Relaxed surfaces of SnCaPb2Te4 (P4/mmm)

Miller indices refer to the conventional cell with roughly a = 6.4 Å, c = 6.4 Å. A slab's termination, or an adsorbate's site, needn't be the most stable one. Unless it was free, the lattice is the bulk crystal's, which may come from another functional.

A (100) slab (2 Ca, 4 Pb, 2 Sn and 8 Te atoms), relaxed in r2SCAN+rVV10 with the first 8 atoms held:
16
Lattice="6.4242 0 0 0 6.4264 0 0 0 24.6596" pbc="T T F"
Te 0 0 10.723
Pb 3.212 0 10.723
Ca 0 3.213 10.723
Te 3.212 3.213 10.723
Sn 0 0 13.936
Te 3.212 0 13.936
Te 0 3.213 13.936
Pb 3.212 3.213 13.936
Te 3.212 0 7.619
Te 0 3.213 7.604
Pb 3.212 3.213 7.662
Sn 0 0 7.754
Te 0 0 17.024
Pb 3.212 0 16.958
Ca 0 3.213 16.987
Te 3.212 3.213 17.172

A (110) slab (3 Ca, 6 Pb, 3 Sn and 12 Te atoms), relaxed in r2SCAN+rVV10:
24
Lattice="6.4242 0 0 0 9.0883 0 0 0 28.6524" pbc="T T F"
Te 0 2.191 7.61
Pb 3.212 2.268 7.785
Sn 0 4.241 9.669
Te 3.212 4.58 9.696
Te 3.212 9.029 9.714
Ca 0 0.144 9.923
Pb 3.212 2.292 11.882
Te 0 2.424 12.019
Te 0 6.909 12.109
Pb 3.212 6.821 12.156
Te 3.212 0.046 14.326
Te 3.212 4.545 14.326
Ca 0 4.64 14.326
Sn 0 8.929 14.326
Pb 3.212 6.821 16.496
Te 0 6.909 16.543
Te 0 2.424 16.634
Pb 3.212 2.292 16.771
Ca 0 0.144 18.729
Te 3.212 9.029 18.939
Sn 0 4.241 18.983
Te 3.212 4.58 18.956
Pb 3.212 2.268 20.868
Te 0 2.191 21.043

A (001) slab (2 Ca, 4 Pb, 2 Sn and 8 Te atoms), relaxed in r2SCAN+rVV10 with the first 8 atoms held:
16
Lattice="6.4264 0 0 0 6.4264 0 0 0 24.6563" pbc="T T F"
Sn 0 0 10.722
Te 3.213 0 10.722
Te 0 3.213 10.722
Ca 3.213 3.213 10.722
Te 0 0 13.934
Pb 3.213 0 13.934
Pb 0 3.213 13.934
Te 3.213 3.213 13.934
Te 3.213 3.213 7.575
Te 0 0 7.714
Pb 3.213 0 7.687
Pb 0 3.213 7.687
Sn 0 0 16.887
Ca 3.213 3.213 16.995
Te 3.213 0 17.102
Te 0 3.213 17.102

A (201) slab (4 Ca, 8 Pb, 4 Sn and 16 Te atoms), relaxed in r2SCAN+rVV10 with the first 16 atoms held:
32
Lattice="6.4264 0 0 0 14.3659 0 0 0 27.952" pbc="T T F"
Pb 0 1.435 11.821
Te 3.213 1.435 11.821
Te 0 8.618 11.821
Pb 3.213 8.618 11.821
Te 0 4.308 13.258
Ca 3.213 4.308 13.258
Sn 0 11.491 13.258
Te 3.213 11.491 13.258
Pb 0 7.181 14.694
Te 3.213 7.181 14.694
Te 0 14.364 14.694
Pb 3.213 14.364 14.694
Sn 0 2.871 16.131
Te 3.213 2.871 16.131
Te 0 10.054 16.131
Ca 3.213 10.054 16.131
Te 3.213 14.32 7.646
Sn 0 0.124 7.911
Pb 3.213 2.662 8.984
Te 0 2.857 8.998
Te 0 12.876 10.395
Ca 3.213 13.061 10.433
Te 3.213 5.782 10.498
Sn 0 5.763 10.664
Pb 0 12.9 17.344
Te 0 5.636 17.594
Te 3.213 12.851 17.579
Pb 3.213 5.418 17.827
Ca 3.213 1.386 18.838
Te 0 1.404 18.905
Pb 0 4.12 20.192
Te 3.213 4.006 20.49
